Relaxed surfaces of SiSb (P-6m2)

Miller indices refer to the conventional cell with roughly a = 4.0 Å, c = 9.2 Å. A slab's termination, or an adsorbate's site, needn't be the most stable one. Unless it was free, the lattice is the bulk crystal's, which may come from another functional.

A (0001) slab (4 Sb and 4 Si atoms), relaxed in r2SCAN:
8
Lattice="3.9871 0 0 -1.9936 3.4529 0 0 0 28.5966" pbc="T T F"
Sb 0 2.302 7.148
Si 0 0 8.352
Si 0 0 10.698
Sb 0 2.302 11.902
Sb 0 2.302 16.694
Si 0 0 17.899
Si 0 0 20.245
Sb 0 2.302 21.448
